Relaxed structures: MoO3 on BiOI

In the stack, the two sheets are strained by up to about 3% to share a cell.

The stack (Bi16I16Mo18O70), relaxed in r2SCAN+rVV10:
120
Lattice="11.4413 0 0 0 11.1385 0 0 0 29.6173" pbc="T T F"
I 1.429 1.393 6.997
I 7.151 1.393 6.996
I 4.29 4.177 6.996
I 10.011 4.177 6.996
I 1.429 6.962 6.996
I 7.151 6.962 6.996
I 4.29 9.748 6.996
I 10.011 9.748 6.997
Bi 4.291 1.392 8.859
Bi 10.01 1.392 8.86
Bi 1.431 4.179 8.86
Bi 7.15 4.178 8.86
Bi 4.291 6.963 8.86
Bi 10.01 6.963 8.86
Bi 1.431 9.746 8.86
Bi 7.15 9.746 8.86
O 0 0.001 10.081
O 2.858 0.003 10.077
O 5.722 0.003 10.076
O 8.582 0.001 10.079
O 0 2.785 10.082
O 2.859 2.784 10.079
O 5.721 2.784 10.078
O 8.582 2.785 10.08
O -0.001 5.569 10.079
O 2.859 5.569 10.077
O 5.72 5.568 10.075
O 8.583 5.568 10.077
O -0.001 8.355 10.079
O 2.858 8.354 10.075
O 5.721 8.355 10.073
O 8.583 8.356 10.077
Bi 1.431 1.392 11.302
Bi 7.15 1.393 11.302
Bi 4.291 4.178 11.303
Bi 10.011 4.179 11.302
Bi 1.431 6.963 11.303
Bi 7.15 6.963 11.305
Bi 4.291 9.746 11.305
Bi 10.011 9.746 11.302
I 4.297 6.968 13.121
I 7.139 9.736 13.14
I 4.293 1.387 13.162
I 10.008 1.39 13.181
I 1.436 4.183 13.171
I 7.144 4.187 13.159
I 10.005 6.965 13.163
I 1.44 9.74 13.159
O 0.172 2.947 16.334
O 7.809 2.939 16.338
O 3.987 2.965 16.335
O 0.185 6.663 16.336
O 7.797 6.666 16.329
O 0.165 10.384 16.337
O 3.989 10.372 16.33
O 7.816 10.39 16.347
O 3.986 6.656 16.352
Mo 0.075 2.954 18.004
Mo 3.888 2.955 18.004
Mo 7.703 2.954 18.007
Mo 0.075 6.667 18.004
Mo 3.886 6.667 18.02
Mo 7.703 6.667 17.999
Mo 0.074 10.381 18.006
Mo 3.889 10.38 18
Mo 7.702 10.381 18.015
O 2.134 2.954 18.266
O 5.947 2.954 18.265
O 9.762 2.955 18.268
O 2.131 6.667 18.274
O 5.95 6.667 18.268
O 9.761 6.667 18.262
O 2.135 10.38 18.264
O 5.946 10.38 18.265
O 9.762 10.379 18.273
O 0.3 1.098 18.531
O 4.113 1.098 18.526
O 7.927 1.099 18.536
O 0.299 4.811 18.529
O 4.113 4.809 18.536
O 7.927 4.811 18.527
O 0.3 8.523 18.529
O 4.113 8.525 18.532
O 7.927 8.522 18.53
O 0.313 2.955 20.425
O 4.127 2.954 20.425
O 7.94 2.955 20.425
O 0.312 6.668 20.424
O 4.127 6.668 20.425
O 7.94 6.667 20.425
O 0.313 10.38 20.426
O 4.126 10.381 20.425
O 7.94 10.38 20.424
O 2.3 1.098 20.679
O 6.113 1.098 20.68
O 9.927 1.098 20.68
O 2.3 4.811 20.68
O 6.113 4.81 20.68
O 9.927 4.811 20.679
O 2.3 8.523 20.68
O 6.113 8.524 20.68
O 9.927 8.523 20.68
Mo 0.552 1.099 20.947
Mo 4.365 1.099 20.947
Mo 8.179 1.1 20.947
Mo 0.552 4.812 20.947
Mo 4.366 4.81 20.948
Mo 8.179 4.813 20.947
Mo 0.552 8.525 20.947
Mo 4.366 8.526 20.948
Mo 8.179 8.523 20.947
O 0.447 1.099 22.614
O 4.26 1.098 22.614
O 8.074 1.099 22.614
O 0.446 4.812 22.613
O 4.26 4.811 22.614
O 8.074 4.812 22.614
O 0.447 8.524 22.613
O 4.26 8.525 22.614
O 8.074 8.524 22.614
